Relaxed surfaces of BaCu2Zn9 (I41/amd)

Miller indices refer to the conventional cell with roughly a = 10.8 Å, c = 6.9 Å. A slab's termination, or an adsorbate's site, needn't be the most stable one. Unless it was free, the lattice is the bulk crystal's, which may come from another functional.

A (101) slab (8 Ba, 16 Cu and 72 Zn atoms), relaxed in r2SCAN:
96
Lattice="8.2441 0 0 -2.8496 16.24 0 0 0 27.313" pbc="T T F"
Ba 2.83 8.052 8.271
Ba 1.321 16.15 8.319
Cu 5.657 5.622 8.375
Zn -0.418 6.62 8.549
Zn 5.046 3.299 8.558
Zn 3.704 11.513 8.561
Zn -1.849 14.676 8.572
Zn 0.946 0.877 9.335
Zn -0.336 9.083 9.347
Zn 1.302 11.086 9.329
Zn 2.634 2.836 9.352
Zn 5.474 10.078 9.709
Zn -0.071 13.23 9.731
Zn 6.805 1.756 9.76
Zn 1.302 5.102 9.753
Zn 5.759 7.533 9.829
Zn 3.83 5.199 9.854
Zn 2.586 13.427 9.881
Zn 4.281 15.393 9.871
Zn 7.087 4.349 9.951
Zn 5.546 12.69 10.078
Cu 0.687 2.839 10.888
Cu 4.746 2.816 10.917
Cu 0.012 7.015 10.903
Cu -0.7 11.018 10.86
Cu 3.397 11.066 10.93
Cu -1.491 15.054 10.946
Zn 2.428 6.701 11.549
Zn 4.067 8.688 11.518
Zn 1.417 9.293 11.481
Zn 5.453 0.503 11.601
Zn 2.717 1.093 11.551
Zn 0.945 14.814 11.575
Zn -0.02 0.619 11.904
Zn 2.768 3.92 11.894
Zn -1.415 8.777 11.862
Zn 1.368 12.1 11.875
Zn 6.906 2.807 12.333
Zn 0.404 4.865 12.328
Zn 5.523 10.959 12.334
Zn -1.03 12.987 12.349
Ba 5.502 5.773 12.742
Ba 4.042 13.908 12.863
Zn 0.303 7.329 13.323
Zn 3.068 10.629 13.341
Zn 4.466 2.513 13.361
Zn -1.157 15.456 13.385
Cu 2.721 8.12 13.628
Cu 4.099 0 13.685
Zn 5.127 8.904 13.928
Zn 6.516 0.791 13.99
Zn 2.354 5.607 13.952
Zn 0.901 13.731 13.972
Ba -0.073 10.453 14.45
Ba 1.317 2.347 14.571
Zn 6.415 3.255 14.985
Zn -0.087 5.313 14.98
Zn 4.999 11.373 14.964
Zn -1.553 13.401 14.979
Zn 4.051 4.2 15.419
Zn 6.839 7.501 15.409
Zn 2.602 12.26 15.438
Zn 5.384 15.583 15.451
Zn 1.366 7.618 15.712
Zn 3.025 9.546 15.738
Zn 4.391 1.419 15.764
Zn 4.102 7.028 15.762
Zn 2.553 15.067 15.832
Zn -0.098 15.672 15.795
Cu 6.807 1.105 16.41
Cu 2.073 5.304 16.396
Cu 6.133 5.281 16.425
Cu 5.46 9.306 16.367
Cu 0.572 13.294 16.383
Cu 4.67 13.342 16.453
Zn -1.577 11.67 17.235
Zn -0.268 3.771 17.362
Zn -0.311 8.967 17.442
Zn 1.384 10.933 17.432
Zn 1.06 0.587 17.484
Zn 2.989 2.921 17.459
Zn 5.517 3.018 17.56
Zn 0.014 6.364 17.553
Zn 4.04 11.13 17.582
Zn -1.504 14.282 17.604
Zn 4.185 5.284 17.961
Zn 5.873 7.243 17.978
Zn 2.668 13.274 17.984
Zn 4.305 15.277 17.966
Zn 5.818 9.684 18.741
Zn 7.237 1.5 18.764
Zn 1.773 4.821 18.755
Zn 0.266 12.847 18.752
Cu 1.162 2.498 18.938
Ba 3.99 0.068 19.042
Ba 2.649 8.21 18.994

A (101) slab (4 Ba, 8 Cu and 36 Zn atoms), relaxed in r2SCAN with the first 18 atoms held:
48
Lattice="8.2441 0 0 1.4248 8.12 0 0 0 26.9072" pbc="T T F"
Zn 7.608 2.927 11.498
Zn 2.129 3.527 11.646
Zn 8.677 5.548 11.646
Zn 7.65 0.112 11.818
Zn 4.842 3.456 11.818
Zn 3.528 1.224 12.281
Zn 6.65 7.324 12.281
Ba 3.486 6.389 12.937
Zn 1.103 1.537 13.251
Zn 6.539 4.881 13.251
Cu 0.712 4.06 13.656
Zn 3.13 3.239 14.062
Zn 8.566 6.583 14.062
Ba 6.183 1.731 14.376
Zn 3.019 0.796 15.032
Zn 6.141 6.896 15.032
Zn 4.827 4.664 15.495
Zn 2.019 8.008 15.495
Ba 0.831 4.16 8.278
Cu 3.679 6.552 8.258
Zn 1.68 0.744 8.491
Zn 5.857 5.586 8.491
Zn 7.528 1.183 9.297
Zn 5.876 3.15 9.297
Zn 3.45 2.218 9.72
Zn 7.616 7.075 9.72
Zn 3.749 4.777 9.879
Zn 1.943 6.927 9.879
Zn 5.066 7.716 10.003
Cu 5.556 1.204 10.829
Cu 1.396 1.21 10.852
Cu 6.267 5.226 10.852
Zn 0.988 2.601 15.729
Zn 7.567 4.583 15.729
Zn 2.026 5.163 15.891
Cu 3.417 2.878 16.452
Cu 4.119 6.921 16.498
Cu 8.259 6.928 16.452
Zn 4.693 0.479 17.261
Zn 7.592 1.215 17.447
Zn 5.919 3.208 17.447
Zn 2.027 1.025 17.61
Zn 6.194 5.879 17.61
Zn 3.825 4.955 18.024
Zn 2.132 6.971 18.024
Zn 3.826 2.477 18.785
Zn 7.935 7.4 18.785
Ba 8.856 3.976 19.012

A (110) slab (8 Ba, 16 Cu and 72 Zn atoms), relaxed in r2SCAN:
96
Lattice="6.8545 0 0 0 14.9958 0 0 0 30.7958" pbc="T T F"
Ba 0.857 13.121 7.791
Zn 4.284 13.121 8.366
Zn 5.473 0.558 8.646
Zn 3.095 10.689 8.646
Zn 6.293 3.004 8.844
Zn 2.275 8.243 8.844
Zn 1.323 1.258 9.153
Zn 3.687 2.395 9.226
Zn 4.881 8.852 9.226
Zn 0.391 9.989 9.153
Cu 5.22 11.265 9.785
Cu 3.348 14.977 9.785
Cu 1.63 3.625 9.909
Cu 0.083 7.622 9.909
Zn 6.489 5.103 10.269
Zn 2.08 6.144 10.269
Zn 2.969 12.497 10.5
Zn 5.6 13.746 10.5
Zn 3.824 4.385 10.879
Zn 4.744 6.862 10.879
Zn 0.43 11.839 11.042
Zn 1.284 14.404 11.042
Ba 5.967 1.894 11.72
Ba 2.601 9.353 11.72
Zn 2.514 1.875 11.76
Zn 6.054 9.372 11.76
Zn 1.316 4.387 12.3
Zn 0.397 6.86 12.3
Zn 4.765 11.831 12.271
Zn 3.803 14.411 12.271
Zn 5.495 5.03 12.874
Zn 3.073 6.217 12.874
Zn 2.091 12.512 12.965
Zn 6.477 13.731 12.965
Cu 1.709 0.005 13.527
Cu 3.438 3.738 13.482
Cu 5.13 7.509 13.482
Cu 0.005 11.242 13.527
Zn 1.322 2.493 14.139
Zn 0.392 8.754 14.139
Zn 3.809 1.268 14.153
Zn 4.759 9.979 14.153
Zn 6.469 0.595 14.813
Zn 5.518 3.18 14.785
Zn 3.05 8.067 14.785
Zn 2.099 10.652 14.813
Ba 0.857 5.623 15.397
Zn 4.284 5.623 15.397
Zn 0.857 13.121 15.399
Ba 4.284 13.121 15.399
Zn 2.091 0.569 16.01
Zn 3.042 3.154 15.983
Zn 5.526 8.093 15.983
Zn 6.477 10.678 16.01
Zn 0.382 2.481 16.643
Zn 1.332 8.766 16.643
Zn 4.749 1.256 16.657
Zn 3.819 9.991 16.657
Cu 0.011 0.011 17.314
Cu 5.136 3.744 17.269
Cu 3.432 7.502 17.269
Cu 1.703 11.236 17.314
Zn 3.049 5.014 17.83
Zn 5.519 6.233 17.83
Zn 6.5 12.528 17.921
Zn 2.068 13.715 17.921
Zn 0.376 4.333 18.525
Zn 1.338 6.913 18.525
Zn 3.824 11.884 18.496
Zn 4.744 14.358 18.496
Zn 5.942 1.874 19.035
Zn 2.626 9.373 19.035
Ba 2.54 1.855 19.076
Ba 6.028 9.392 19.076
Zn 4.711 4.341 19.754
Zn 3.857 6.906 19.754
Zn 1.317 11.883 19.917
Zn 0.397 14.359 19.917
Zn 2.172 4.999 20.296
Zn 6.396 6.248 20.296
Zn 5.507 12.601 20.527
Zn 3.061 13.642 20.527
Cu 5.058 0.124 20.887
Cu 3.51 11.123 20.887
Cu 6.775 3.768 21.011
Cu 1.793 7.479 21.011
Zn 0.26 1.354 21.57
Zn 4.75 2.491 21.643
Zn 3.818 8.756 21.643
Zn 1.454 9.893 21.57
Zn 2.866 0.745 21.952
Zn 5.702 10.502 21.952
Zn 2.046 3.191 22.149
Zn 6.522 8.056 22.149
Zn 0.857 5.623 22.43
Ba 4.284 5.623 23.005

A (100) slab (4 Ba, 8 Cu and 36 Zn atoms), relaxed in r2SCAN with the first 20 atoms held:
48
Lattice="6.8545 0 0 0 10.6037 0 0 0 25.0845" pbc="T T F"
Zn 2.091 0.468 10.563
Zn 2.091 4.834 10.563
Zn 4.763 5.769 10.563
Zn 4.763 10.136 10.563
Cu 0 0 11.883
Zn 0.857 2.651 11.883
Ba 4.284 2.651 11.883
Cu 0 5.302 11.883
Ba 2.57 7.953 11.883
Zn 5.998 7.953 11.883
Zn 2.091 0.468 13.202
Zn 2.091 4.834 13.202
Zn 4.763 5.769 13.202
Zn 4.763 10.136 13.202
Zn 6.477 1.332 14.066
Zn 6.477 3.97 14.066
Zn 0.378 6.634 14.066
Zn 0.378 9.272 14.066
Cu 1.714 2.651 14.534
Cu 5.141 7.953 14.534
Zn 1.333 0.437 8.048
Zn 1.333 4.865 8.048
Zn 5.521 5.739 8.048
Zn 5.521 10.166 8.048
Zn 3.77 1.332 8.662
Zn 3.77 3.969 8.662
Zn 3.085 6.634 8.662
Zn 3.085 9.271 8.662
Cu 1.734 2.651 9.297
Cu 5.12 7.953 9.297
Zn 6.42 1.397 9.651
Zn 6.42 3.905 9.651
Zn 0.434 6.699 9.651
Zn 0.434 9.206 9.651
Zn 3.895 1.344 14.947
Zn 3.895 3.958 14.947
Zn 2.959 6.646 14.947
Zn 2.959 9.26 14.947
Zn 1.27 0.472 15.925
Zn 1.27 4.83 15.925
Zn 5.585 5.774 15.925
Zn 5.585 10.132 15.925
Zn 2.607 2.651 16.876
Zn 4.247 7.953 16.876
Cu 3.427 0 17.006
Cu 3.427 5.302 17.006
Ba 5.992 2.651 17.418
Ba 0.863 7.953 17.418

A (210) slab (10 Ba, 20 Cu and 90 Zn atoms), relaxed in r2SCAN:
120
Lattice="6.8545 0 0 0 23.7105 0 0 0 27.6552" pbc="T T F"
Cu 3.341 0.171 8.344
Zn 0.488 7.419 8.418
Zn 2.92 19.084 8.472
Ba 5.887 2.394 8.713
Ba 4.459 14.223 8.787
Zn 3.188 6.7 8.916
Zn 2.673 9.155 8.937
Zn 5.436 22.587 8.928
Zn 2.1 16.696 9.033
Zn 0.292 18.632 9.037
Zn 1.304 4.95 9.057
Zn 4.609 10.724 9.101
Zn 0.212 9.848 9.158
Zn 3.027 21.527 9.19
Zn 5.528 5.778 9.298
Cu 5.067 8.259 9.271
Zn 2.098 11.67 9.341
Zn 4.812 17.569 9.349
Cu 5.087 20.053 9.315
Zn 1.164 23.509 9.29
Zn 2.421 2.261 9.365
Zn 1.129 14.227 9.464
Zn 0.44 21.078 9.862
Cu 3.475 4.584 10.157
Zn 6.522 12.08 10.341
Cu 6.842 16.463 10.265
Zn 3.917 0.237 10.661
Zn 1.296 3.67 11.266
Zn 5.57 9.664 11.341
Zn 3.852 11.694 11.346
Zn 6.455 23.48 11.327
Zn 2.187 15.579 11.394
Zn 4.717 21.494 11.361
Ba 0.936 7.17 11.459
Ba 2.552 18.949 11.547
Cu 1.703 1.113 11.592
Zn 3.85 2.58 11.648
Zn 5.576 4.535 11.585
Zn 4.401 7.118 11.557
Zn 1.367 10.485 11.644
Cu 1.752 13.003 11.606
Zn 6.436 14.364 11.641
Zn 5.944 18.974 11.613
Zn 2.087 22.309 11.613
Zn 4.759 16.385 11.667
Zn 6.437 2.127 12.419
Zn 3.89 13.999 12.455
Cu 3.46 9.514 12.616
Cu 0.02 21.305 12.625
Zn 3.064 4.975 12.722
Zn 0.391 16.813 12.815
Zn 0.409 4.544 13.606
Zn 5.579 8.494 13.636
Zn 2.121 2.55 13.652
Zn 1.338 14.398 13.685
Zn 3.093 16.376 13.727
Zn 4.767 20.317 13.668
Zn 0.836 0 13.828
Ba 4.261 0 13.828
Cu 5.171 5.933 13.785
Zn 2.613 11.855 13.828
Ba 6.055 11.855 13.828
Zn 3.093 7.335 13.929
Cu 5.171 17.778 13.87
Zn 4.767 3.393 13.987
Zn 1.338 9.312 13.97
Zn 5.579 15.216 14.019
Zn 0.409 19.166 14.049
Zn 2.121 21.161 14.003
Zn 0.391 6.897 14.84
Zn 3.064 18.735 14.933
Cu 0.02 2.406 15.031
Cu 3.46 14.197 15.04
Zn 3.89 9.712 15.2
Zn 6.437 21.584 15.236
Zn 2.087 1.402 16.042
Zn 5.944 4.736 16.042
Zn 4.759 7.325 15.988
Zn 6.436 9.347 16.014
Cu 1.752 10.707 16.049
Zn 1.367 13.225 16.012
Zn 3.85 21.131 16.007
Ba 2.552 4.761 16.108
Zn 4.401 16.592 16.098
Zn 5.576 19.176 16.071
Cu 1.703 22.597 16.063
Ba 0.936 16.54 16.196
Zn 6.455 0.231 16.329
Zn 4.717 2.216 16.295
Zn 2.187 8.132 16.261
Zn 3.852 12.017 16.309
Zn 5.57 14.047 16.314
Zn 1.296 20.04 16.39
Zn 3.917 23.474 16.994
Zn 6.522 11.63 17.315
Cu 6.842 7.247 17.39
Cu 3.475 19.127 17.498
Zn 0.44 2.633 17.794
Zn 1.129 9.484 18.191
Cu 5.087 3.658 18.34
Zn 4.812 6.142 18.307
Zn 2.098 12.04 18.315
Zn 2.421 21.449 18.29
Zn 1.164 0.202 18.365
Cu 5.067 15.452 18.385
Zn 5.528 17.932 18.357
Zn 3.027 2.184 18.466
Zn 0.212 13.863 18.497
Zn 0.292 5.079 18.619
Zn 2.1 7.015 18.622
Zn 4.609 12.987 18.554
Zn 1.304 18.761 18.599
Zn 5.436 1.123 18.727
Zn 2.673 14.556 18.719
Zn 3.188 17.011 18.74
Ba 4.459 9.487 18.868
Ba 5.887 21.316 18.942
Zn 2.92 4.626 19.183
Zn 0.488 16.292 19.237
Cu 3.341 23.54 19.312

A (001) slab (6 Ba, 12 Cu and 54 Zn atoms), relaxed in r2SCAN with the first 26 atoms held:
72
Lattice="10.6037 0 0 0 10.6037 0 0 0 26.0817" pbc="T T F"
Zn 5.302 2.651 11.327
Ba 0 7.953 11.327
Zn 3.119 6.634 11.806
Zn 7.485 6.634 11.806
Zn 3.119 9.272 11.806
Zn 7.485 9.272 11.806
Cu 5.302 0 12.184
Cu 5.302 5.302 12.184
Zn 3.119 1.332 12.562
Zn 7.485 1.332 12.562
Zn 3.119 3.97 12.562
Zn 7.485 3.97 12.562
Ba 0 2.651 13.041
Zn 5.302 7.953 13.041
Zn 1.319 5.769 13.52
Zn 9.284 5.769 13.52
Zn 1.319 10.136 13.52
Zn 9.284 10.136 13.52
Cu 2.651 7.953 13.898
Cu 7.953 7.953 13.898
Zn 3.983 5.769 14.275
Zn 6.621 5.769 14.275
Zn 3.983 10.136 14.275
Zn 6.621 10.136 14.275
Ba 5.302 2.651 14.754
Zn 0 7.953 14.754
Zn 0 7.953 8.301
Zn 2.069 1.263 8.616
Zn 8.534 1.263 8.616
Zn 2.069 4.039 8.616
Zn 8.534 4.039 8.616
Cu 0 5.402 8.889
Cu 0 10.504 8.889
Zn 2.201 6.635 9.11
Zn 8.403 6.635 9.11
Zn 2.201 9.271 9.11
Zn 8.403 9.271 9.11
Zn 0 2.651 9.32
Ba 5.302 7.953 9.267
Zn 4.011 0.473 10.065
Zn 6.593 0.473 10.065
Zn 4.011 4.829 10.065
Zn 6.593 4.829 10.065
Cu 2.73 2.651 10.527
Cu 7.873 2.651 10.527
Zn 1.3 0.454 10.983
Zn 9.303 0.454 10.983
Zn 1.3 4.848 10.983
Zn 9.303 4.848 10.983
Zn 2.215 1.327 15.106
Zn 8.388 1.327 15.106
Zn 2.215 3.975 15.106
Zn 8.388 3.975 15.106
Cu 0 5.344 15.557
Cu 0 10.562 15.557
Zn 2.179 6.668 16.013
Zn 8.424 6.668 16.013
Zn 2.179 9.238 16.013
Zn 8.424 9.238 16.013
Zn 0 2.651 16.622
Ba 5.302 7.953 16.732
Zn 4.009 0.506 16.998
Zn 6.595 0.506 16.998
Zn 4.009 4.796 16.998
Zn 6.595 4.796 16.998
Cu 2.604 2.651 17.147
Cu 7.999 2.651 17.147
Zn 1.392 0.547 17.52
Zn 9.212 0.547 17.52
Zn 1.392 4.755 17.52
Zn 9.212 4.755 17.52
Ba 0 7.953 18.309

A (310) slab (8 Ba, 16 Cu and 72 Zn atoms), relaxed in r2SCAN with the first 38 atoms held:
96
Lattice="6.8545 0 0 3.4272 16.7659 0 0 0 29.2577" pbc="T T F"
Cu 3.427 0 12.114
Zn 3.05 6.984 12.14
Cu 5.141 8.383 12.114
Zn 1.336 5.003 12.391
Zn 5.519 5.891 12.687
Zn 6.477 12.309 12.93
Zn 2.57 2.515 12.952
Ba 5.998 2.515 12.952
Zn 3.05 9.487 12.975
Zn 8.946 15.905 13.218
Zn 1.336 0.026 13.513
Cu 3.427 5.03 13.791
Zn 3.805 12.013 13.817
Cu 8.568 13.413 13.791
Zn 6.477 14.812 13.764
Zn 5.519 10.033 14.068
Zn 8.19 10.92 14.364
Zn 3.805 0.573 14.606
Zn 4.284 7.545 14.629
Ba 7.711 7.545 14.629
Zn 3.805 14.516 14.651
Zn 1.336 4.169 14.894
Zn 5.519 5.056 15.19
Zn 3.805 3.076 15.441
Zn 6.477 0.277 15.494
Cu 1.714 1.677 15.467
Cu 3.427 10.06 15.467
Zn 8.19 15.063 15.744
Zn 5.519 15.95 16.04
Zn 6.477 2.78 16.328
Zn 3.05 5.603 16.283
Zn 2.57 12.574 16.305
Ba 5.998 12.574 16.305
Zn 5.519 9.199 16.571
Zn 8.19 10.086 16.867
Cu 5.141 6.706 17.144
Zn 3.05 8.106 17.117
Cu 3.427 15.089 17.144
Zn 3.988 14.082 8.27
Zn 4.714 0.756 8.434
Zn 2.121 1.613 8.675
Zn 3.725 16.587 8.696
Zn 6.605 13.549 8.869
Cu 8.605 15.047 8.98
Cu 6.773 6.977 9.143
Zn 4.768 11.758 9.177
Ba 2.468 9.221 9.253
Zn 8.95 12.603 9.335
Zn 6.326 16.037 9.394
Zn 6.52 2.242 9.499
Zn 5.863 9.23 9.83
Zn 2.004 5.791 9.877
Zn 4.608 6.715 10.121
Zn 6.414 4.709 10.289
Cu 6.904 11.596 10.39
Zn 3.847 2.052 10.491
Cu 1.668 3.328 10.527
Zn 5.552 0.024 10.834
Zn 1.332 0.805 11.066
Zn 3.827 4.484 11.176
Ba 4.296 14.273 11.325
Zn 7.339 7.336 11.445
Zn 7.752 14.255 11.381
Zn 4.716 10.862 11.577
Zn 8.978 11.735 11.806
Zn 7.291 9.792 12.115
Zn 7.304 5.326 17.149
Zn 2.133 3.37 17.444
Zn 4.743 4.244 17.686
Zn 0.956 0.866 17.871
Zn 7.312 7.789 17.945
Ba 4.355 0.79 17.968
Zn 3.821 10.619 17.968
Zn 8.181 14.245 18.233
Zn 5.526 15.103 18.449
Cu 8.566 11.773 18.676
Zn 3.812 13.093 18.721
Zn 6.338 10.409 18.761
Cu 6.906 3.527 18.887
Zn 4.711 8.311 19.148
Zn 5.927 5.969 19.431
Zn 2.197 9.185 19.389
Zn 6.459 12.875 19.771
Zn 2.11 2.471 19.903
Ba 2.481 5.866 19.985
Zn 4.752 3.324 20.062
Cu 1.624 0.021 20.293
Cu 6.855 8.476 20.298
Zn 6.619 1.625 20.438
Zn 7.042 15.24 20.618
Zn 8.909 13.42 20.701
Zn 7.793 10.834 20.847
Zn 4.57 14.361 20.825
Zn 9.507 15.962 20.771
Zn 3.909 0.981 21.013
Ba 4.304 10.852 21.468

A (211) slab (6 Ba, 12 Cu and 54 Zn atoms), relaxed in r2SCAN with the first 28 atoms held:
72
Lattice="8.2441 0 0 3.9697 11.9859 0 0 0 27.7818" pbc="T T F"
Zn 11.221 9.393 11.8
Zn 6.938 1.827 12.082
Zn 6.743 11.943 12.214
Zn 2.307 5.104 12.319
Zn 9.509 11.488 12.632
Zn 6.812 7.475 12.654
Cu 5.395 9.554 12.701
Zn 3.977 11.633 12.749
Zn 9.524 7.62 12.77
Zn 4.513 2.018 13.083
Zn 4.046 7.166 13.189
Zn 8.125 5.296 13.32
Zn 7.812 9.716 13.602
Ba 1.349 2.389 14.163
Zn 6.429 3.523 14.29
Zn 4.003 4.542 14.259
Zn 6.54 0.915 14.613
Cu 4.122 0 14.651
Cu 1.985 5.993 14.651
Cu 6.107 5.993 14.651
Zn 5.674 11.071 14.689
Zn 8.21 7.444 15.042
Zn 5.785 8.463 15.012
Ba 10.865 9.597 15.138
Zn 4.402 2.27 15.7
Zn 4.088 6.69 15.982
Zn 8.168 4.82 16.113
Zn 7.701 9.968 16.219
Zn 5.836 4.328 8.14
Zn 5.194 0.759 8.528
Zn 9.72 6.889 8.626
Zn 3.896 2.865 8.736
Zn 1.341 2.65 8.786
Zn 4.162 6.574 8.79
Cu 8.204 4.685 8.916
Zn 6.749 6.65 8.936
Zn 3.202 9.081 9.233
Zn 7.116 2.281 9.318
Zn 2.719 0.602 9.444
Zn 2.438 4.792 9.65
Ba 8.187 9.569 9.96
Zn 10.872 11.682 10.19
Zn 5.029 10.716 10.36
Zn 5.21 8.101 10.644
Cu 0.73 1.157 10.825
Cu 4.786 1.091 10.87
Zn 8.51 6.253 10.875
Cu 2.776 7.094 10.859
Zn 2.825 2.647 11.218
Zn 8.638 3.632 11.219
Ba 5.456 4.689 11.234
Zn 8.274 0.324 16.435
Zn 2.746 4.229 16.487
Cu 6.834 2.393 16.556
Zn 2.735 0.589 16.668
Zn 5.436 4.521 16.739
Zn 5.447 0.154 16.937
Zn 9.798 6.961 17.027
Zn 5.339 10.045 17.204
Zn 1.045 2.486 17.588
Zn 3.521 8.339 18.117
Zn 9.413 9.393 18.124
Cu 9.475 4.847 18.295
Cu 11.527 10.768 18.35
Zn 3.536 5.856 18.357
Cu 7.476 10.952 18.437
Zn 7.268 3.827 18.502
Ba 6.764 7.287 18.467
Zn 1.377 0.125 18.818
Zn 7.291 1.246 18.838
Ba 3.99 2.581 19.294
Zn 9.525 11.516 19.526

A (112) slab (8 Ba, 16 Cu and 72 Zn atoms), relaxed in r2SCAN:
96
Lattice="8.2441 0 0 0 14.9958 0 0 0 29.4559" pbc="T T F"
Zn 5.939 1.294 8.327
Cu 6.457 3.597 8.84
Zn 3.514 0.546 8.954
Zn 7.65 14.341 8.985
Zn 0.505 4.248 9.251
Zn 7.009 6.001 9.298
Zn 4.466 10.769 9.421
Ba 3.545 5.792 9.667
Ba 7.681 9.35 9.695
Zn 2.122 2.444 9.918
Zn 7.889 1.767 9.981
Zn 6.245 12.479 9.963
Zn 4.658 2.583 10.147
Zn 0.78 12.468 10.131
Zn 3.489 13.156 10.186
Cu 1.512 14.872 10.184
Cu 5.531 14.899 10.246
Zn 2.361 10.608 10.905
Zn 6.351 4.359 11.125
Zn 0.466 6.26 11.113
Zn 4.402 8.855 11.067
Zn 3.549 0.616 11.614
Zn 7.688 14.338 11.614
Cu 0.654 3.747 11.665
Zn 6.132 7.026 11.678
Zn 2.033 8.139 11.814
Cu 4.809 11.304 11.785
Zn 1.121 1.281 12.245
Zn 3.105 3.236 12.242
Zn 7.244 11.792 12.297
Zn 5.265 13.713 12.361
Zn 4.765 5.082 12.994
Zn 0.659 9.98 13.026
Ba 6.197 1.862 13.129
Zn 2.118 5.629 13.101
Zn 6.191 9.409 13.127
Cu 4.115 7.523 13.16
Cu 8.196 7.549 13.176
Ba 2.087 13.101 13.202
Zn 7.509 5.071 13.268
Zn 3.41 9.989 13.346
Zn 3.04 1.312 14.132
Zn 0.978 3.15 14.074
Zn 5.128 11.846 14.191
Zn 7.174 13.713 14.186
Zn 6.19 6.931 14.507
Zn 2.077 8.094 14.548
Cu 3.382 3.772 14.699
Cu 7.559 11.27 14.757
Zn 0.62 0.596 14.908
Zn 4.751 14.429 14.949
Zn 5.813 4.348 15.265
Zn 3.768 6.215 15.27
Zn 7.901 8.81 15.324
Zn 1.719 10.648 15.382
Zn 7.531 2.491 16.11
Zn 3.432 12.569 16.188
Cu 6.827 0.025 16.296
Cu 2.745 0.051 16.28
Zn 4.75 1.911 16.329
Ba 0.61 5.603 16.254
Ba 4.744 9.36 16.327
Zn 2.038 2.482 16.43
Zn 0.58 13.127 16.355
Zn 6.177 12.58 16.462
Zn 5.676 6.215 17.095
Zn 3.698 4.295 17.159
Zn 1.577 8.779 17.211
Zn 7.836 10.734 17.214
Zn 0.664 0.641 17.642
Cu 6.132 3.806 17.671
Zn 3.253 6.84 17.841
Zn 7.392 8.114 17.842
Cu 2.044 11.245 17.791
Zn 4.81 14.524 17.778
Zn 4.59 11.857 18.331
Zn 2.232 13.758 18.343
Zn 6.539 1.358 18.389
Zn 0.336 3.11 18.551
Cu 5.41 7.401 19.21
Zn 1.917 4.97 19.325
Zn 7.452 5.658 19.27
Cu 1.186 7.374 19.272
Zn 6.283 10.081 19.309
Zn 4.696 4.981 19.493
Zn 3.053 9.265 19.475
Zn 0.576 9.942 19.538
Ba 3.26 1.852 19.761
Ba 7.396 13.29 19.789
Zn 6.475 3.271 20.035
Zn 2.192 11.746 20.205
Zn 3.933 13.499 20.158
Zn 3.291 6.843 20.471
Zn 7.428 8.044 20.501
Cu 4.484 11.095 20.616
Zn 5.002 8.792 21.129

A (321) slab (8 Ba, 16 Cu and 72 Zn atoms), relaxed in r2SCAN with the first 38 atoms held:
96
Lattice="8.2441 0 0 1.1202 17.2951 0 0 0 26.6424" pbc="T T F"
Zn 1.128 16.522 11.32
Ba 2.621 9.46 11.404
Zn 5.785 8.326 11.537
Zn 4.003 4.337 11.688
Cu 1.985 5.839 11.742
Cu 6.107 5.839 11.742
Cu 2.545 14.486 11.742
Zn 8.21 7.34 11.796
Zn 6.429 3.351 11.948
Ba 1.349 2.217 12.08
Zn 3.962 12.45 12.165
Zn 6.675 12.618 12.245
Zn 7.701 10.065 12.373
Zn 4.962 14.847 12.584
Zn 6.54 0.883 12.85
Zn 1.196 12.269 12.756
Zn 4.088 6.818 12.882
Cu 4.122 0 13.094
Zn 5.276 10.477 13.305
Zn 2.825 16.412 13.337
Zn 8.168 5.026 13.431
Zn 4.402 2.448 13.603
Zn 1.663 7.23 13.814
Zn 2.69 4.677 13.942
Zn 5.402 4.845 14.022
Ba 8.016 15.078 14.107
Zn 2.936 13.944 14.239
Cu 6.819 2.809 14.445
Zn 1.154 9.955 14.391
Cu 3.257 11.456 14.445
Cu 7.379 11.456 14.445
Zn 5.361 12.958 14.499
Zn 3.579 8.969 14.65
Ba 6.743 7.835 14.783
Zn 8.236 0.773 14.867
Zn 2.705 0.941 14.948
Zn 4.852 15.682 15.076
Zn 0.993 3.169 15.286
Zn 3.816 16.811 8.2
Zn 6.87 10.965 8.381
Ba 5.507 3.785 8.454
Zn 2.971 8.463 8.484
Zn 8.596 13.229 8.502
Zn 1.328 10.725 8.588
Zn 3.957 10.847 8.729
Ba 5.327 13.921 9.05
Zn 7.97 16.109 8.998
Zn 2.838 1.862 9.088
Zn 0.459 2.788 9.113
Cu 5.379 8.871 9.102
Cu 4.759 0.22 9.186
Cu 0.694 0.351 9.209
Zn 2.085 15.112 9.167
Zn 1.257 6.928 9.532
Zn 6.718 6.852 9.478
Zn 2.355 4.474 9.654
Zn 7.889 9.093 9.776
Zn 4.072 6.565 10.041
Zn 2.374 12.632 10.053
Zn 6.861 1.233 10.176
Zn 8.106 4.915 10.468
Cu 8.178 11.658 10.508
Zn 5.679 10.838 10.709
Zn 8.35 14.137 10.941
Zn 3.923 16.669 10.892
Zn 4.511 1.726 11.116
Zn 6.649 16.288 11.247
Zn 5.457 0.643 15.294
Zn 3.678 6.427 15.487
Zn 1.262 12.423 15.544
Cu 1.169 5.621 15.66
Zn 5.289 10.8 15.977
Zn 2.485 16.042 16.033
Zn 6.988 4.647 16.139
Zn 1.5 8.127 16.305
Zn 6.96 12.958 16.521
Zn 8.156 10.147 16.642
Zn 2.565 10.457 16.815
Zn 7.273 2.19 17.029
Zn 6.555 15.51 17.045
Cu 8.674 16.957 16.983
Cu 4.6 17.116 17.05
Ba 4.021 3.357 17.118
Zn 1.383 1.191 17.2
Cu 3.879 8.248 17.156
Zn 8.932 14.531 17.273
Zn 5.447 6.399 17.409
Zn 8.021 6.579 17.593
Zn 0.748 4.075 17.714
Zn 2.375 6.239 17.834
Ba 3.897 13.596 17.892
Zn 5.56 0.522 18.013
Zn 6.42 8.69 17.983
Zn 8.909 12.135 18.05
Cu 6.587 11.161 18.16
Zn 4.436 10.189 18.473
